Relaxed structures: CaI2 on ZrS3

In the stack, the two sheets are strained by up to about 3% to share a cell.

The stack (Ca10I20S54Zr18), relaxed in r2SCAN+rVV10:
102
Lattice="11.9605 0 0 5.269 14.3306 0 0 0 27.0918" pbc="T T F"
S 0.465 1.188 7.022
S 8.272 1.449 7.017
S 3.702 2.778 7.02
S 11.517 3.041 7.016
S 6.949 4.372 7.015
S 2.799 4.635 7.015
S 10.195 5.966 7.019
S 6.041 6.227 7.016
S 13.436 7.555 7.022
S 9.284 7.819 7.01
S 4.717 9.147 7.019
S 12.529 9.411 7.009
S 7.964 10.744 7.02
S 15.773 11.003 7.017
S 11.208 12.335 7.023
S 7.052 12.596 7.018
S 14.453 13.928 7.02
S 10.293 14.186 7.016
Zr 10.349 1.322 8.598
Zr 1.63 2.916 8.596
Zr 4.873 4.506 8.594
Zr 8.116 6.099 8.593
Zr 11.358 7.693 8.594
Zr 14.601 9.283 8.595
Zr 5.886 10.873 8.597
Zr 9.129 12.468 8.598
Zr 12.373 14.06 8.596
S 12.473 5.301 9.447
S 3.755 6.9 9.448
S 2.747 0.527 9.458
S 5.987 2.122 9.454
S 9.23 3.709 9.45
S 7.004 8.49 9.455
S 10.245 10.081 9.46
S 13.484 11.673 9.461
S 16.732 13.262 9.458
S 8.725 0.526 10.464
S 11.97 2.119 10.466
S 3.25 3.714 10.464
S 6.489 5.307 10.458
S 9.737 6.899 10.461
S 12.98 8.492 10.462
S 4.26 10.082 10.466
S 7.505 11.673 10.467
S 10.749 13.268 10.466
Zr 4.368 1.327 11.324
Zr 7.607 2.921 11.318
Zr 10.855 4.501 11.316
Zr 14.091 6.103 11.314
Zr 5.371 7.706 11.318
Zr 8.622 9.287 11.328
Zr 11.863 10.88 11.332
Zr 15.107 12.472 11.327
Zr 6.398 14.057 11.325
S 6.453 1.194 12.883
S 2.29 1.458 12.897
S 9.676 2.793 12.909
S 5.536 3.044 12.918
S 12.926 4.394 12.92
S 8.777 4.651 12.873
S 4.213 5.967 12.866
S 12.004 6.242 12.863
S 7.444 7.554 12.882
S 3.294 7.817 12.913
S 10.69 9.16 12.924
S 6.553 9.416 12.919
S 13.934 10.749 12.915
S 9.787 11.016 12.905
S 5.216 12.341 12.916
S 13.031 12.605 12.912
S 8.476 13.939 12.91
S 16.284 14.203 12.888
I 5.449 1.129 16.527
I 1.197 2.562 16.523
I 8.908 3.994 16.546
I 4.66 5.427 16.539
I 12.366 6.868 16.534
I 8.111 8.304 16.529
I 3.849 9.732 16.507
I 11.55 11.162 16.507
I 7.285 12.592 16.505
I 14.98 14.026 16.514
Ca 0.31 0.168 18.312
Ca 8.011 1.599 18.319
Ca 3.75 3.036 18.319
Ca 11.462 4.469 18.32
Ca 7.202 5.906 18.322
Ca 2.949 7.34 18.317
Ca 10.65 8.773 18.317
Ca 6.387 10.205 18.311
Ca 14.095 11.633 18.31
Ca 9.834 13.064 18.311
I 2.858 0.64 20.108
I 10.561 2.073 20.109
I 6.304 3.507 20.11
I 2.047 4.942 20.11
I 9.751 6.376 20.109
I 5.495 7.81 20.11
I 13.197 9.243 20.108
I 8.939 10.675 20.108
I 4.681 12.108 20.107
I 12.384 13.537 20.107
